Relaxed structures: amorphous SiO2/HfO2 with an oxide layer of 75% Ac and 25% Ta

Each slab has the added oxide between SiO2 below and HfO2 above. Learned potentials melted, quenched and relaxed it. DFT then relaxed only its middle, for up to 12 steps.

A slab (Ac6Hf24O110Si24Ta2), relaxed in r2SCAN:
166
Lattice="10.5 0 0 0 10.5 0 0 0 30" pbc="T T F"
O 3.506 0.895 5.197
O 6.03 0.002 5.324
O 0.724 1.404 5.348
O 8.492 1.073 5.425
O 3.828 8.836 5.636
Si 4.524 10.298 5.86
Si 2.151 1.126 6.08
Si 9.848 1.529 6.205
O 1.508 7.546 6.198
Si 7.138 0.727 6.27
O 4.62 3.964 6.31
O 7.426 4.479 6.254
O 1.972 4.996 6.406
O 9.909 5.659 6.488
O 9.697 3.078 6.611
Si 2.565 8.672 6.681
O 6.497 2.115 6.841
O 1.912 10.171 6.802
Si 6.124 3.7 6.912
Si 0.924 6.165 6.872
O 2.488 2.455 6.976
Si 3.104 3.962 6.977
Si 8.919 4.444 6.959
O 4.598 0.019 7.498
O 9.974 0.565 7.518
O 7.571 10.186 7.454
O 3.237 8.404 8.155
Si 8.942 10.105 8.336
O 3.309 4.565 8.442
O 0.801 6.593 8.441
O 6.092 4.233 8.456
O 8.658 4.427 8.578
O 9.435 8.549 8.57
Si 4.135 9.627 8.783
Si 7.303 4.872 9.371
O 6.927 6.456 9.523
Si 10.368 7.497 9.468
O 5.381 8.8 9.463
O 8.688 0.381 9.723
O 3.43 0.123 9.815
O 0.843 0.864 9.96
Si 3.628 4.985 9.952
O 4.404 6.387 9.966
Si 5.68 7.34 10.121
O 0.836 8.492 10.376
O 9.535 6.663 10.534
Si 2.253 0.681 10.745
Si 9.871 0.927 10.659
O 4.49 3.78 10.682
O 7.54 4.264 10.888
O 2.313 5.22 10.883
O 9.563 2.44 11.107
O 2.561 2.131 11.335
O 5.997 7.598 11.691
Si 8.248 3.099 11.803
Si 0.659 9.237 11.794
Si 3.828 2.955 11.915
O 9.972 10.364 11.88
O 2.037 10.113 11.99
O 7.238 1.901 12.101
Si 2.262 5.211 12.522
O 5.992 10.157 12.575
O 4.71 1.849 12.659
Ac 8.929 6.327 12.79
O 0.745 4.755 12.94
O 3.329 4.045 12.98
O 0.23 8.216 12.966
Si 6.113 8.586 12.986
Si 6.161 1.202 13.075
O 8.8 3.786 13.154
O 2.771 6.51 13.267
O 7.582 8.263 13.563
O 4.985 8.337 14.123
Ta 0.119 3.261 14.175
O 1.771 2.6 14.513
O 6.273 1.363 14.646
Si 0.445 8.311 14.628
O 2.01 8.618 14.733
O 9.776 1.699 14.896
Ac 3.629 0.11 14.983
O 10.066 7.023 15.068
Hf 3.499 7.109 15.086
O 10.127 9.547 15.325
O 10.437 4.334 15.637
O 7.666 6.052 15.739
O 4.606 5.495 15.792
Ac 7.79 8.742 15.97
O 2.005 6.39 16.201
O 1.72 0.091 16.489
Ta 10.318 0.727 16.471
Ac 2.47 4.142 16.612
O 5.755 10.149 16.625
O 3.807 8.39 16.672
O 3.811 1.734 16.758
Hf 9.385 5.602 16.856
O 8.557 0.512 17.034
Hf 6.171 5.615 17.028
Ac 6.4 1.914 17.224
O 0.679 2.193 17.403
O 6.139 7.444 17.625
O 7.945 4.432 17.745
O 9.206 7.505 17.69
Hf 2.35 1.25 18.102
Ac 1.657 7.798 18.129
Hf 5.105 9.114 18.085
O 5.531 4.274 18.438
O 0.258 5.234 18.351
O 0.281 10.203 18.561
O 3.214 9.754 18.74
O 2.976 3.155 18.759
O 3.229 6.13 19.017
O 7.151 9.376 18.957
O 5.169 0.727 19.329
Hf 8.504 7.842 19.528
O 7.42 2.059 19.699
O 7.525 6.224 19.803
Hf 7.179 4.205 19.9
Hf 3.676 4.527 19.982
O 1.981 1.198 20.218
O 10.316 7.21 20.179
Hf 6.995 0.248 20.42
Hf 0.133 5.231 20.395
Hf 0.415 10.406 20.487
Hf 3.665 0.006 20.573
O 9.045 4.124 20.858
O 1.854 4.347 20.937
O 8.899 9.637 20.852
O 5.453 4.05 20.958
O 1.934 9.244 20.96
O 5.377 9.455 21.018
O 3.671 0.149 22.62
O 0.176 0.151 22.616
O 7.175 0.15 22.622
O 0.177 5.4 22.612
O 3.662 5.401 22.612
O 7.167 5.4 22.608
O 0.176 2.874 22.814
O 3.674 2.873 22.813
O 7.178 2.875 22.81
O 0.17 8.125 22.807
O 3.67 8.124 22.813
O 7.171 8.124 22.804
Hf 1.924 3.991 23.1
Hf 5.424 3.99 23.094
Hf 8.928 3.988 23.097
Hf 1.92 9.242 23.101
Hf 5.421 9.241 23.104
Hf 8.922 9.242 23.1
Hf 0.176 1.402 24.204
Hf 3.675 1.404 24.203
Hf 7.177 1.407 24.203
Hf 0.17 6.655 24.197
Hf 3.667 6.652 24.197
Hf 7.169 6.654 24.193
O 1.923 0.11 24.575
O 5.424 0.111 24.577
O 8.929 0.111 24.573
O 1.927 2.553 24.631
O 5.428 2.554 24.623
O 8.925 2.554 24.63
O 1.921 5.362 24.574
O 5.417 5.361 24.563
O 8.921 5.363 24.564
O 1.917 7.804 24.627
O 5.422 7.801 24.625
O 8.918 7.803 24.624

A slab (Ac6Hf24O110Si24Ta2), relaxed in r2SCAN:
166
Lattice="10.5 0 0 0 10.5 0 0 0 30" pbc="T T F"
O 4.682 3.587 5.329
O 3.889 1.062 5.413
O 7.399 4.626 5.441
O 5.248 6.187 5.406
O 4.439 8.883 5.503
O 0.279 1.008 5.846
O 2.062 2.992 5.766
Si 5.783 4.693 5.824
O 9.86 3.636 6.017
Si 3.622 2.554 6.052
O 8.658 9.953 6.102
O 9.553 6.292 6.175
Si 5.192 7.603 6.201
Si 4.602 10.347 6.21
Si 0.587 2.57 6.338
Si 8.778 4.847 6.341
O 6.201 0.14 6.378
O 6.732 8.081 6.478
O 0.325 8.695 6.612
Si 10.162 10.208 6.643
Si 7.301 9.563 6.88
Si 10.303 7.266 7.266
O 5.727 4.439 7.417
O 4.367 7.405 7.571
O 3.867 2.398 7.672
O 4.069 10.345 7.755
O 8.222 4.952 7.888
O 1.017 6.368 7.882
O 0.714 2.523 7.953
O 10.142 0.188 8.197
O 9.318 7.638 8.511
O 7.586 9.566 8.483
Si 6.739 4.906 8.574
Si 4.22 1.172 8.697
O 3.259 5.728 8.924
Si 10.347 1.604 8.964
Si 4.479 6.776 9.045
O 5.961 6.167 9.2
O 9.025 2.502 9.283
Si 1.693 5.904 9.301
O 5.646 1.079 9.411
Si 8.453 8.598 9.559
O 6.936 3.903 9.848
O 3.118 1.261 9.856
O 1.474 4.507 10.106
Ac 1.544 9.491 10.129
O 4.08 7.766 10.251
O 0.483 1.223 10.379
O 1.245 7.035 10.401
Si 8.081 2.97 10.509
O 7.566 7.628 10.513
O 9.417 9.494 10.455
Si 6.017 0.911 10.989
O 7.467 1.579 11.104
Si 3.244 1.64 11.47
O 3.678 5.407 11.539
Si 2.272 4.557 11.562
O 6.114 9.929 11.585
O 4.846 1.705 11.814
Si 4.134 6.986 11.772
O 2.603 3.023 11.937
O 8.751 3.525 11.898
O 2.556 0.371 12.104
O 9.3 6.872 12.147
Si 7.421 7.074 12.08
O 5.652 7.168 12.189
O 0.708 9.003 12.284
Ta 0.561 7.066 12.466
Ac 9.697 0.457 12.587
O 1.26 5.239 12.6
O 2.944 7.669 12.59
O 7.341 5.547 12.657
Si 7.888 4.16 13.225
O 7.566 8.318 13.173
Si 6.531 9.56 13.159
O 7.479 0.298 13.674
O 6.723 3.188 13.712
Ac 2.581 9.55 14.12
O 5.226 9.622 14.108
O 0.661 7.351 14.329
O 0.54 0.464 14.641
O 8.856 4.315 14.559
Ac 5.854 1.48 15.033
O 3.027 7.783 15.743
O 2.301 4.982 15.994
Hf 1.39 6.752 16.055
O 9.771 8.83 16.25
O 3.888 0.109 16.332
O 0.349 3.235 16.535
Hf 9.123 4.122 16.483
O 7.002 9.907 16.704
Ac 0.218 0.721 16.9
O 10.157 5.836 16.863
O 7.205 6.992 16.934
Si 1.804 3.858 17
Ac 4.817 8.35 17.025
O 8.372 2.213 17.077
O 2.637 2.501 17.114
Ta 8.284 8.597 17.199
O 5.602 2.058 17.485
Hf 3.77 1.109 18.041
O 1.406 7.441 17.982
Hf 7.128 1.112 18.353
O 1.588 4.561 18.497
O 8.799 10.119 18.5
O 2.062 10.477 18.517
O 8.789 4.717 18.603
O 5.557 4.901 18.572
O 5.384 10.443 18.767
Hf 7.108 6.053 18.862
Hf 0.128 6.299 18.93
O 8.864 7.511 18.887
O 6.297 7.736 19.398
O 3.713 8.209 19.401
O 3.628 2.548 19.721
O 7.258 2.466 19.866
O 0.147 2.566 19.942
Hf 2.035 9.133 20.008
Hf 5.213 3.815 20.156
Hf 8.964 3.55 20.282
Hf 1.892 3.574 20.265
O 0.375 7.834 20.302
Hf 9.177 9.134 20.304
Hf 5.3 9.19 20.314
O 3.62 4.88 20.746
O 0.16 5.039 20.674
O 7.177 5.047 20.704
O 7.25 10.073 20.71
O 0.164 10.315 20.717
O 3.593 10.291 20.813
O 1.914 3.821 22.359
O 5.413 3.82 22.359
O 8.908 3.822 22.362
O 1.924 9.071 22.356
O 5.425 9.07 22.36
O 8.919 9.072 22.356
O 1.916 1.1 22.549
O 5.418 1.099 22.556
O 8.917 1.103 22.553
O 1.918 6.349 22.553
O 5.42 6.35 22.555
O 8.919 6.35 22.554
Hf 0.167 5.236 22.842
Hf 3.668 5.236 22.84
Hf 7.167 5.235 22.843
Hf 0.167 10.487 22.835
Hf 3.667 10.486 22.839
Hf 7.168 10.486 22.842
Hf 1.914 2.571 23.942
Hf 5.414 2.574 23.945
Hf 8.914 2.572 23.946
Hf 1.921 7.824 23.941
Hf 5.422 7.823 23.946
Hf 8.921 7.823 23.943
O 0.159 3.868 24.316
O 3.663 3.871 24.317
O 7.157 3.868 24.32
O 0.17 9.119 24.308
O 3.672 9.122 24.317
O 7.173 9.119 24.319
O 0.166 1.425 24.366
O 3.662 1.428 24.365
O 7.166 1.425 24.37
O 0.171 6.677 24.369
O 3.669 6.68 24.365
O 7.171 6.676 24.371

A slab (Ac6Hf24O110Si24Ta2), relaxed in r2SCAN:
166
Lattice="10.5 0 0 0 10.5 0 0 0 30" pbc="T T F"
O 6.951 3.549 5.43
O 6.337 0.711 5.499
O 4.456 2.57 5.8
O 8.089 6.135 5.755
O 9.718 8.455 5.812
Si 6.037 2.273 5.941
O 7.079 8.586 5.982
O 1.895 8.942 5.964
O 0.237 0.528 6.106
Si 8.378 7.651 6.347
O 2.039 2.406 6.437
Si 7.242 4.876 6.402
Si 0.393 9.435 6.405
Si 6.135 9.835 6.421
O 3.613 6.975 6.491
O 4.548 9.423 6.471
O 5.799 5.492 6.795
Si 3.227 8.515 6.819
O 9.952 2.892 6.928
Si 0.662 1.818 7.013
Si 3.451 2.865 7.056
O 3.433 4.455 7.338
Si 4.321 5.8 7.362
O 6.229 2.314 7.539
O 8.01 4.345 7.746
O 8.595 7.397 7.935
O 6.647 10.227 7.918
O 0.296 9.447 8.019
Si 8.977 3.139 8.21
O 2.76 8.645 8.393
Si 6.831 1.205 8.539
O 3.767 2.085 8.473
O 0.946 1.65 8.623
O 8.358 1.677 8.641
O 4.397 6.359 8.858
Si 1.286 8.733 9.08
O 0.512 7.299 9.257
Si 9.34 7.474 9.417
O 9.823 3.439 9.569
O 5.963 1.446 9.882
Si 4.326 1.527 9.897
Si 0.263 2.114 9.993
O 9.128 8.962 10.111
O 3.88 10.479 10.113
Si 4.754 6.989 10.304
O 5.681 8.376 10.252
O 1.187 9.577 10.444
O 8.89 6.376 10.49
O 9.921 0.975 10.702
O 1.22 2.897 11.021
O 3.494 7.866 10.958
Si 4.441 9.232 10.966
Si 10.166 9.893 11
O 3.764 2.436 11.097
O 5.354 5.898 11.297
Ac 9.948 4.758 11.842
Si 2.467 2.546 12.085
O 6.015 3.653 12.366
O 9.989 9.6 12.526
O 4.783 9.717 12.462
Si 5.774 5.225 12.736
O 8.552 3.145 12.758
O 6.638 1.071 12.874
O 2.148 1.247 12.893
O 2.422 3.966 12.904
Si 7.054 2.65 13.145
O 7.113 5.893 13.377
Ac 8.475 8.155 13.504
Si 5.651 -0.001 13.622
O 4.491 5.364 13.746
O 10.122 6.104 13.941
O 1.596 7.897 13.936
Si 3.167 4.553 14.275
O 6.534 9.348 14.397
Ac 2.229 10.063 14.561
O 4.616 0.571 14.693
O 6.859 2.898 14.723
Si 0.951 6.701 14.724
O 2.088 5.56 15.001
O 10.024 9.325 15.227
O 3.497 3.427 15.322
Ac 8.421 4.613 15.507
O 10.06 2.934 15.839
O 4.155 8.23 16.077
O 7.972 7.736 16.234
O 0.396 7.08 16.263
Hf 5.955 8.741 16.399
Ac 5.198 2.299 16.47
O 1.522 0.459 16.847
Ta 9.631 8.608 16.851
Hf 10.291 1.519 17.049
O 7.016 3.839 17.144
O 6.232 0.002 17.189
O 8.994 10.475 17.193
Ac 2.581 6.994 17.796
O 0.514 8.835 18.371
O 8.767 2.059 18.55
O 3.677 4.885 18.491
O 5.981 8.156 18.452
O 3.439 1.883 18.623
O 3.403 9.156 18.576
O 0.99 5.139 18.695
O 8.702 5.618 18.668
O 8.481 8.654 18.73
Hf 7.53 0.328 18.781
O 0.835 2.036 18.757
Hf 2.229 0.183 18.902
O 6.247 1.987 18.887
O 6.25 5.499 18.997
Hf 7.428 3.753 19.068
Hf 2.26 3.608 19.152
Ta 7.441 7.04 19.3
Hf 10.203 5.456 20.218
O 3.747 7.065 20.171
Hf 4.723 8.855 20.157
O 8.965 0.175 20.303
Hf 4.793 1.828 20.305
Hf 10 1.964 20.323
Hf 4.702 5.311 20.276
Hf 10.084 8.831 20.251
O 3.658 0.156 20.521
O 8.965 3.714 20.464
O 6.221 10.45 20.458
O 0.977 0.046 20.573
O 3.613 3.55 20.656
O 6.162 3.636 20.744
O 8.836 7.131 20.656
O 0.846 7.175 20.68
O 0.961 3.619 20.768
O 6.242 7.255 20.791
O 5.051 1.875 22.379
O 10.302 1.875 22.372
O 5.051 5.374 22.38
O 10.302 5.375 22.374
O 5.053 8.874 22.379
O 10.303 8.874 22.374
O 2.329 1.87 22.574
O 7.577 1.87 22.575
O 2.33 5.37 22.573
O 7.578 5.371 22.574
O 2.331 8.87 22.571
O 7.58 8.869 22.575
Hf 1.218 0.12 22.858
Hf 6.467 0.119 22.863
Hf 1.217 3.62 22.857
Hf 6.466 3.62 22.863
Hf 1.217 7.12 22.857
Hf 6.466 7.12 22.863
Hf 3.802 1.868 23.964
Hf 9.055 1.869 23.958
Hf 3.801 5.369 23.963
Hf 9.054 5.37 23.959
Hf 3.802 8.868 23.962
Hf 9.055 8.868 23.961
O 5.098 0.121 24.335
O 10.349 0.123 24.331
O 5.098 3.621 24.337
O 10.349 3.621 24.329
O 5.098 7.123 24.337
O 10.35 7.122 24.331
O 2.657 0.119 24.386
O 7.909 0.119 24.386
O 2.657 3.62 24.385
O 7.909 3.62 24.385
O 2.656 7.119 24.384
O 7.909 7.119 24.388

A slab (Ac6Hf24O110Si24Ta2), relaxed in r2SCAN:
166
Lattice="10.5 0 0 0 10.5 0 0 0 30" pbc="T T F"
O 7.549 8.555 5.249
O 9.002 6.321 5.431
O 10.416 8.448 5.386
O 5.518 10.246 5.593
O 6.22 2.295 5.781
Si 8.935 7.883 5.79
O 3.552 1.296 5.891
O 8.865 1.651 5.974
O 2.024 6.709 6.043
O 2.268 9.375 6.002
O 0.997 1.225 6.119
O 8.237 4.099 6.24
O 0.493 4.634 6.189
Si 5.123 1.172 6.271
Si 1.264 8.144 6.29
Si 6.49 9.203 6.328
Si 2.34 0.419 6.525
Si 7.66 2.62 6.493
Si 9.44 5.14 6.459
Si 10.136 1.412 6.944
Si 1.809 5.321 6.909
O 3.163 4.462 7.212
O 5.609 8.139 7.184
O 8.773 8.165 7.399
O 7.305 10.165 7.376
O 9.89 0.076 7.822
O 0.75 8.021 7.839
O 5.156 1.197 7.909
O 9.471 5.821 7.936
O 10.246 2.674 7.973
O 2.434 0.303 8.135
O 7.465 2.416 8.097
Si 8.641 9.618 8.101
O 1.423 5.681 8.462
O 5.323 3.706 8.609
Si 4.047 4.688 8.604
O 4.529 6.225 8.615
Si 0.167 6.698 8.635
Si 5.025 7.752 8.66
Si 6.013 2.256 8.806
O 3.753 8.69 9.076
Si 2.898 10.031 9.509
Si 10.28 2.815 9.582
O 8.426 9.363 9.71
O 6.205 7.898 9.764
O 1.349 2.887 9.952
O 9.571 4.22 10.042
O 3.39 4.463 10.085
O 10.271 6.804 10.197
O 6.383 1.981 10.326
O 9.612 1.64 10.445
O 1.616 9.533 10.356
O 3.752 0.484 10.473
Si 7.156 8.844 10.64
Si 2.176 3.833 10.953
Si 10.118 5.342 11.041
O 6.398 10.08 11.307
O 1.14 5.022 11.507
Si 6.54 1.162 11.725
O 7.854 7.948 11.804
Ac 0.147 8.852 11.93
Si 9.575 1.677 12.115
O 2.698 3.093 12.263
O 9.167 5.771 12.25
O 8.005 1.307 12.405
Ac 3.267 0.536 12.717
O 0.108 0.56 12.659
O 5.42 1.786 12.684
O 9.962 3.108 12.703
Si 8.078 6.788 12.949
Ac 5.022 4.33 13.145
O 3.396 6.163 13.268
O 2.239 8.687 13.274
O 6.865 6.024 13.584
O 5.096 9.734 13.917
Si 2.498 7.257 13.972
O 9.013 7.626 14.017
O 0.919 6.625 14.101
Ac 0.947 3.962 14.295
O 3.373 3.659 14.714
Si 10.112 6.976 15.062
O 6.042 3.786 15.501
O 9.58 5.572 15.616
O 2.875 7.365 15.582
Ta 5.796 9.781 15.558
O 7.597 10.166 15.59
O 10.359 2.271 16.065
O 5.9 7.777 16.109
O 10.47 8.12 16.13
O 5.406 1.137 16.188
O 2.91 1.627 16.393
Hf 4.257 3.396 16.395
Ac 7.188 5.606 16.613
O 4.161 9.381 16.789
O 4.537 5.479 16.903
Ta 4.185 7.34 16.907
Ac 7.93 1.556 16.965
O 2.208 3.971 17.232
Hf 1.24 2.167 17.387
Hf 4.094 0.609 17.783
Hf 10.422 8.239 18.071
O 6.315 0.123 18.314
O 9.879 10.251 18.285
O 6.816 3.635 18.393
O 1.079 6.679 18.436
O 8.755 7.357 18.412
O 2.038 0.556 18.512
O 4.309 2.555 18.459
O 0.269 3.436 18.732
O 3.602 7.534 18.714
O 6.183 6.74 18.811
Hf 1.752 4.967 18.992
Hf 5.49 3.464 19.794
O 3.648 4.913 19.77
O 4.143 10.271 19.75
O 8.711 1.823 19.956
Hf 7.694 7.075 20.069
Hf 9.595 0.1 20.215
O 8.558 5.283 20.206
Hf 4.645 6.66 20.183
Hf 6.167 10.286 20.17
Hf 9.602 3.678 20.341
O 8.113 9.242 20.317
O 0.818 9.078 20.382
Hf 2.234 10.456 20.362
O 0.845 1.377 20.795
O 5.973 1.716 20.767
O 0.769 4.855 20.776
O 5.993 5.237 20.823
O 5.853 8.318 20.81
O 4.596 3.364 22.416
O 9.848 3.368 22.406
O 4.597 6.861 22.416
O 9.849 6.86 22.406
O 4.601 10.361 22.414
O 9.852 10.36 22.406
O 1.876 3.356 22.608
O 7.123 3.36 22.611
O 1.876 6.856 22.61
O 7.125 6.859 22.612
O 1.878 10.357 22.605
O 7.126 10.359 22.607
Hf 0.766 1.605 22.89
Hf 6.013 1.608 22.9
Hf 0.762 5.106 22.893
Hf 6.011 5.11 22.901
Hf 0.766 8.605 22.891
Hf 6.014 8.61 22.899
Hf 3.347 3.355 24
Hf 8.601 3.359 23.994
Hf 3.348 6.855 24
Hf 8.602 6.857 23.995
Hf 3.348 10.355 23.997
Hf 8.602 10.357 23.992
O 2.201 1.604 24.421
O 4.644 1.609 24.371
O 7.456 1.608 24.421
O 9.896 1.611 24.36
O 2.201 5.104 24.423
O 4.641 5.11 24.374
O 7.454 5.109 24.424
O 9.894 5.111 24.367
O 2.201 8.607 24.422
O 4.644 8.608 24.371
O 7.455 8.61 24.422
O 9.896 8.608 24.362

A slab (Ac6Hf24O110Si24Ta2), relaxed in r2SCAN:
166
Lattice="10.5 0 0 0 10.5 0 0 0 30" pbc="T T F"
O 5.884 4.93 5.328
O 6.747 2.186 5.415
O 7.482 9.965 5.481
O 4.007 6.961 5.613
O 6.456 7.503 5.626
O 4.28 2.982 5.777
O 2.08 8.963 5.821
O 2.395 1.121 5.897
Si 5.82 3.424 5.984
O 1.711 3.65 5.981
O 1.597 6.34 5.95
Si 5.43 6.338 6.056
Si 7.099 0.85 6.281
Si 2.645 7.499 6.302
O 8.898 7.745 6.339
Si 7.484 8.54 6.293
Si 2.865 2.581 6.418
O 9.919 5.189 6.4
Si 1.023 4.974 6.592
Si 1.762 10.338 6.651
O 0.201 0.15 6.981
O 5.765 0.5 7.181
Si 9.241 6.435 7.229
O 8.332 1.097 7.301
O 6.34 3.605 7.525
O 5.428 6.012 7.671
O 7.07 8.876 7.841
O 7.943 5.783 7.921
O 2.886 7.628 7.907
O 3.097 2.569 8.017
Si 9.657 0.679 8.111
O 2.472 10.2 8.095
O 1.308 4.886 8.194
Si 6.574 5.019 8.308
O 10.321 6.966 8.351
Si 6.027 9.979 8.431
Si 3.154 8.936 8.829
O 10.076 2.051 8.906
O 4.735 9.194 8.959
Si 0.502 5.799 9.276
O 9.349 10.082 9.255
Si 3.268 2.897 9.572
O 6.512 0.366 9.676
O 3.952 4.312 9.93
O 6.633 4.776 9.867
O 9.831 4.893 9.968
O 4.223 1.726 10.188
O 1.789 2.933 10.222
Si 0.456 2.029 10.3
O 2.518 8.933 10.319
O 1.421 6.31 10.497
O 7.95 8.221 10.615
Si 9.011 9.399 10.727
O 1.004 0.593 10.764
Si 5.624 1.182 10.77
O 4.5 6.725 11.018
O 6.627 2.429 11.204
O 10.479 8.747 11.207
Si 1.355 9.595 11.234
Si 6.694 4.048 11.28
Si 4.166 5.216 11.291
O 10.02 2.711 11.451
Si 9.65 4.288 11.454
O 8.626 10.406 11.949
O 8.114 4.416 11.954
Ac 6.053 8.277 11.982
O 5.496 0.277 12.068
O 5.43 4.534 12.145
Si 1.531 5.865 12.062
O 2.843 4.942 12.222
O 0.141 5.094 12.458
O 1.848 9.615 12.793
O 1.67 7.064 13.12
Ac 7.286 1.185 13.577
O 4.041 8.277 13.703
Si 2.454 8.399 13.731
O 7.361 6.702 13.862
O 7.185 9.443 14.211
Ac 9.697 9.14 14.464
O 8.673 3.911 14.565
O 9.627 1.07 14.711
Ta 8.329 5.716 15.018
O 1.784 8.475 15.201
O 4.693 0.524 15.274
O 9.878 6.613 15.376
Hf 10.045 2.826 15.509
O 1.101 3.951 15.595
Ac 5.443 8.484 15.708
O 6.251 2.903 15.99
O 4.355 5.929 15.967
Ac 1.807 6.11 16.31
O 7.319 5.796 16.641
Ta 5.278 1.421 16.726
O 9.04 9.098 16.803
Hf 5.399 4.659 16.907
O 6.508 10.376 16.979
O 4.034 3.147 17.149
O 9.227 2.877 17.268
O 3.862 8.642 17.746
O 3.92 0.875 18.171
O 6.66 7.847 18.18
Hf 7.916 9.556 18.228
O 1.316 8.086 18.396
O 1.384 1.114 18.468
O 1.701 4.34 18.463
O 6.3 1.671 18.555
Hf 2.512 9.784 18.575
Hf 2.785 2.67 18.659
O 7.1 4.341 18.65
Hf 7.861 6.342 18.747
Hf 8.111 2.536 18.816
O 4.719 5.338 18.754
O 8.962 0.618 19.154
O 9.782 5.82 19.165
O 8.84 8.109 19.499
Ac 4.838 7.765 19.806
Hf 0.508 4.494 20.034
Hf 0.236 7.782 19.978
Hf 5.224 0.856 20.098
Hf 0.164 1.123 20.098
O 4.213 2.802 20.092
O 9.603 2.964 20.105
Hf 5.674 4.252 20.154
O 3.687 9.926 20.209
O 1.015 9.724 20.418
O 6.505 9.847 20.361
O 6.782 6.107 20.509
O 1.572 2.675 20.556
O 1.458 6.228 20.637
O 6.835 2.664 20.676
O 0.279 0.98 22.219
O 5.53 0.978 22.221
O 0.275 4.468 22.23
O 5.526 4.467 22.223
O 0.277 7.966 22.219
O 5.528 7.968 22.217
O 2.803 0.971 22.41
O 8.053 0.974 22.418
O 2.8 4.467 22.424
O 8.051 4.471 22.427
O 2.799 7.964 22.408
O 8.05 7.972 22.415
Hf 1.683 2.718 22.709
Hf 6.935 2.721 22.711
Hf 1.683 6.215 22.709
Hf 6.935 6.22 22.706
Hf 1.687 9.718 22.696
Hf 6.938 9.722 22.705
Hf 4.269 0.967 23.801
Hf 9.523 0.972 23.804
Hf 4.271 4.465 23.806
Hf 9.519 4.47 23.813
Hf 4.268 7.965 23.796
Hf 9.519 7.971 23.802
O 0.311 2.717 24.183
O 3.12 2.713 24.235
O 5.559 2.719 24.18
O 8.371 2.72 24.24
O 0.31 6.222 24.18
O 3.121 6.22 24.232
O 5.559 6.219 24.173
O 8.37 6.226 24.234
O 0.311 9.722 24.164
O 3.12 9.715 24.222
O 5.559 9.719 24.168
O 8.372 9.721 24.233
